Relaxed structures from a DFT study of the reaction SiH3(g) + H* → SiH4(g) (abstraction by a radical) at a surface Ge atom next to Ge on H-covered Si(001)-2×1

They can include metastable forms and reference structures, such as a clean host or a free molecule. Learned potentials proposed many of the starting structures, and made any amorphous part.

A slab (Ge2H47Si110, net moment 1 μB), relaxed in r2SCAN+rVV10 with the first 64 atoms held:
159
Lattice="15.3748 0 0 0 15.3748 0 0 0 27.5" pbc="T T F"
H 1.922 0.789 6
H 5.766 0.789 6
H 9.609 0.789 6
H 13.453 0.789 6
H 1.922 3.055 6
H 5.766 3.055 6
H 9.609 3.055 6
H 13.453 3.055 6
H 1.922 4.633 6
H 5.766 4.633 6
H 9.609 4.633 6
H 13.453 4.633 6
H 1.922 6.899 6
H 5.766 6.899 6
H 9.609 6.899 6
H 13.453 6.899 6
H 1.922 8.476 6
H 5.766 8.476 6
H 9.609 8.476 6
H 13.453 8.476 6
H 1.922 10.742 6
H 5.766 10.742 6
H 9.609 10.742 6
H 13.453 10.742 6
H 1.922 12.32 6
H 5.766 12.32 6
H 9.609 12.32 6
H 13.453 12.32 6
H 1.922 14.586 6
H 5.766 14.586 6
H 9.609 14.586 6
H 13.453 14.586 6
Si 1.922 1.922 6.968
Si 5.766 1.922 6.968
Si 9.609 1.922 6.968
Si 13.453 1.922 6.968
Si 1.922 5.766 6.968
Si 5.766 5.766 6.968
Si 9.609 5.766 6.968
Si 13.453 5.766 6.968
Si 1.922 9.609 6.968
Si 5.766 9.609 6.968
Si 9.609 9.609 6.968
Si 13.453 9.609 6.968
Si 1.922 13.453 6.968
Si 5.766 13.453 6.968
Si 9.609 13.453 6.968
Si 13.453 13.453 6.968
Si 0 1.922 8.327
Si 3.844 1.922 8.327
Si 7.687 1.922 8.327
Si 11.531 1.922 8.327
Si 0 5.766 8.327
Si 3.844 5.766 8.327
Si 7.687 5.766 8.327
Si 11.531 5.766 8.327
Si 0 9.609 8.327
Si 3.844 9.609 8.327
Si 7.687 9.609 8.327
Si 11.531 9.609 8.327
Si 0 13.453 8.327
Si 3.844 13.453 8.327
Si 7.687 13.453 8.327
Si 11.531 13.453 8.327
Si 3.876 0 9.683
Si 7.654 0 9.683
Si 11.566 0 9.682
Si 15.343 0 9.683
Si 3.875 3.843 9.682
Si 7.656 3.844 9.685
Si 11.563 3.844 9.685
Si 15.343 3.843 9.682
Si 3.877 7.687 9.685
Si 7.656 7.687 9.687
Si 11.562 7.687 9.688
Si 15.341 7.687 9.685
Si 3.875 11.532 9.682
Si 7.656 11.531 9.685
Si 11.563 11.53 9.685
Si 15.343 11.532 9.682
Si 1.922 0 10.958
Si 9.61 0 10.953
Si 1.922 3.843 10.958
Si 9.608 3.845 10.963
Si 1.922 7.687 10.958
Si 9.608 7.687 10.968
Si 1.922 11.532 10.958
Si 9.608 11.53 10.963
Si 5.764 0 11.124
Si 13.454 0 11.124
Si 5.764 3.839 11.122
Si 13.456 3.84 11.121
Si 5.767 7.687 11.127
Si 13.451 7.687 11.129
Si 5.764 11.535 11.122
Si 13.456 11.535 11.121
Si 1.922 1.922 12.274
Si 9.61 1.919 12.271
Si 1.922 5.765 12.273
Si 9.614 5.768 12.288
Si 1.922 9.61 12.273
Si 9.614 9.607 12.288
Si 1.922 13.453 12.274
Si 9.61 13.456 12.271
Si 5.764 1.92 12.526
Si 13.454 1.921 12.526
Si 5.759 5.76 12.523
Si 13.459 5.758 12.524
Si 5.759 9.615 12.523
Si 13.459 9.616 12.524
Si 5.764 13.455 12.526
Si 13.454 13.454 12.526
Si 0.11 1.921 13.767
Si 3.734 1.921 13.767
Si 7.796 1.913 13.763
Si 11.422 1.915 13.764
Si 7.781 5.735 13.766
Si 11.436 5.735 13.768
Si 0.111 5.764 13.768
Si 3.732 5.764 13.768
Si 0.111 9.611 13.767
Si 3.732 9.611 13.768
Si 7.781 9.639 13.766
Si 11.436 9.639 13.768
Si 0.11 13.453 13.768
Si 3.734 13.453 13.767
Si 7.797 13.462 13.762
Si 11.422 13.46 13.764
Si 0.718 0 14.987
Si 3.126 0 14.987
Si 8.406 0 14.987
Si 10.813 0 14.987
Si 0.718 3.842 14.988
Si 3.126 3.842 14.988
Si 8.405 3.825 14.987
Si 10.814 3.826 14.99
Si 0.718 7.687 14.985
Si 3.126 7.687 14.986
Ge 8.375 7.687 15.019
Ge 10.878 7.687 15.029
Si 0.718 11.532 14.988
Si 3.126 11.532 14.988
Si 8.405 11.55 14.987
Si 10.813 11.548 14.99
H 0.182 0 16.381
H 3.661 0.001 16.381
H 7.868 -0.001 16.379
H 11.352 0 16.379
H 0.182 3.843 16.381
H 3.663 3.843 16.381
H 7.867 3.825 16.379
H 11.35 3.826 16.384
H 0.183 7.687 16.379
H 3.661 7.688 16.38
H 0.182 11.531 16.381
H 3.663 11.532 16.381
H 7.867 11.549 16.379
H 11.349 11.549 16.384
H 11.435 7.688 16.46
